Relaxed structures from a DFT study of SiH4 adsorbed on Si(100)-(2×1), with one Cl on each dimer atom

They can include metastable forms and reference structures, such as a clean host or a free molecule. Learned potentials proposed many of the starting structures, and made any amorphous part.

A slab (Cl8H20Si57), relaxed in r2SCAN+rVV10 with the first 32 atoms held:
85
Lattice="10.8715 0 0 0 10.8715 0 0 0 28" pbc="T T F"
H 0.805 0.805 5.004
H 6.24 0.804 5
H 1.913 1.913 5.004
H 7.35 1.914 5
H 3.523 3.523 5.004
H 8.958 3.522 5
H 4.63 4.63 5.004
H 10.068 4.632 5
H 0.804 6.24 5
H 6.241 6.241 5.004
H 7.348 7.348 5.004
H 1.914 7.35 5
H 3.522 8.958 5
H 8.959 8.959 5.004
H 4.632 10.068 5
H 10.066 10.066 5.004
Si 0 0 5.927
Si 5.436 0 5.927
Si 2.718 2.718 5.927
Si 8.154 2.718 5.927
Si 0 5.436 5.927
Si 5.436 5.436 5.927
Si 2.718 8.154 5.927
Si 8.154 8.154 5.927
Si 4.077 1.359 7.286
Si 9.513 1.359 7.286
Si 1.359 4.077 7.286
Si 6.795 4.077 7.286
Si 4.077 6.795 7.286
Si 9.513 6.795 7.286
Si 1.359 9.513 7.286
Si 6.795 9.513 7.286
Si 8.132 0.022 8.643
Si 5.458 2.696 8.643
Si 10.85 2.74 8.643
Si 8.176 5.414 8.643
Si 2.696 5.458 8.643
Si 0.022 8.133 8.643
Si 5.414 8.176 8.642
Si 2.74 10.85 8.643
Si 1.359 1.359 9.922
Si 4.077 4.077 9.921
Si 6.795 6.795 9.921
Si 9.513 9.513 9.922
Si 6.795 1.359 10.077
Si 9.513 4.077 10.077
Si 1.359 6.795 10.077
Si 4.077 9.513 10.077
Si 0 0 11.245
Si 2.719 2.718 11.244
Si 5.437 5.436 11.242
Si 8.154 8.155 11.244
Si 5.436 0 11.474
Si 8.154 2.717 11.474
Si 0 5.436 11.473
Si 2.718 8.154 11.473
Si 9.579 1.294 12.726
Si 4.011 1.424 12.725
Si 1.424 4.011 12.724
Si 6.729 4.142 12.723
Si 4.143 6.73 12.721
Si 9.446 6.86 12.724
Si 6.861 9.448 12.725
Si 1.294 9.578 12.725
Si 2.215 0.502 13.939
Si 0.505 2.214 13.938
Si 4.933 3.22 13.936
Si 3.224 4.932 13.932
Si 7.648 5.941 13.936
Si 5.938 7.651 13.936
Si 10.368 8.656 13.937
Si 8.658 10.367 13.939
Cl 2.708 0.007 15.875
Cl 0.015 2.718 15.874
Cl 5.427 2.728 15.873
Cl 2.736 5.438 15.868
Cl 8.141 5.448 15.872
Cl 5.441 8.147 15.871
Cl 10.867 8.152 15.87
Cl 8.165 10.863 15.875
H 10.551 5.273 17.805
H 1.421 6.776 18.549
Si 0.629 5.573 18.902
H 1.542 4.421 19.095
H 10.749 5.828 20.155

A slab (Cl8H20Si57), relaxed in r2SCAN+rVV10 with the first 32 atoms held:
85
Lattice="10.8715 0 0 0 10.8715 0 0 0 28" pbc="T T F"
H 0.805 0.805 5.004
H 6.24 0.804 5
H 1.913 1.913 5.004
H 7.35 1.914 5
H 3.523 3.523 5.004
H 8.958 3.522 5
H 4.63 4.63 5.004
H 10.068 4.632 5
H 0.804 6.24 5
H 6.241 6.241 5.004
H 7.348 7.348 5.004
H 1.914 7.35 5
H 3.522 8.958 5
H 8.959 8.959 5.004
H 4.632 10.068 5
H 10.066 10.066 5.004
Si 0 0 5.927
Si 5.436 0 5.927
Si 2.718 2.718 5.927
Si 8.154 2.718 5.927
Si 0 5.436 5.927
Si 5.436 5.436 5.927
Si 2.718 8.154 5.927
Si 8.154 8.154 5.927
Si 4.077 1.359 7.286
Si 9.513 1.359 7.286
Si 1.359 4.077 7.286
Si 6.795 4.077 7.286
Si 4.077 6.795 7.286
Si 9.513 6.795 7.286
Si 1.359 9.513 7.286
Si 6.795 9.513 7.286
Si 8.132 0.022 8.643
Si 5.458 2.696 8.643
Si 10.85 2.74 8.643
Si 8.176 5.414 8.643
Si 2.696 5.458 8.643
Si 0.022 8.132 8.643
Si 5.414 8.176 8.643
Si 2.74 10.85 8.643
Si 1.359 1.359 9.922
Si 4.077 4.077 9.922
Si 6.795 6.795 9.922
Si 9.513 9.513 9.922
Si 6.795 1.359 10.077
Si 9.513 4.077 10.077
Si 1.359 6.795 10.077
Si 4.077 9.513 10.077
Si 0 0.001 11.245
Si 2.718 2.718 11.245
Si 5.437 5.436 11.244
Si 8.154 8.153 11.243
Si 5.436 0 11.473
Si 8.154 2.718 11.474
Si 0 5.435 11.474
Si 2.718 8.154 11.474
Si 9.579 1.294 12.726
Si 4.012 1.425 12.725
Si 1.425 4.011 12.726
Si 6.729 4.142 12.726
Si 4.143 6.729 12.724
Si 9.447 6.86 12.724
Si 6.861 9.447 12.722
Si 1.293 9.579 12.725
Si 2.215 0.503 13.939
Si 0.504 2.215 13.939
Si 4.933 3.221 13.939
Si 3.222 4.932 13.938
Si 7.652 5.939 13.937
Si 5.942 7.649 13.934
Si 10.367 8.658 13.936
Si 8.656 10.369 13.937
Cl 2.714 0.004 15.873
Cl 0.009 2.712 15.874
Cl 5.427 2.724 15.875
Cl 2.731 5.436 15.872
Cl 8.146 5.446 15.874
Cl 5.456 8.153 15.872
Cl 10.86 8.162 15.872
Cl 8.158 10.863 15.873
H 2.443 8.261 17.785
H 4.427 9.168 18.829
H 3.996 6.786 18.908
Si 3.372 8.13 18.932
H 2.624 8.313 20.199
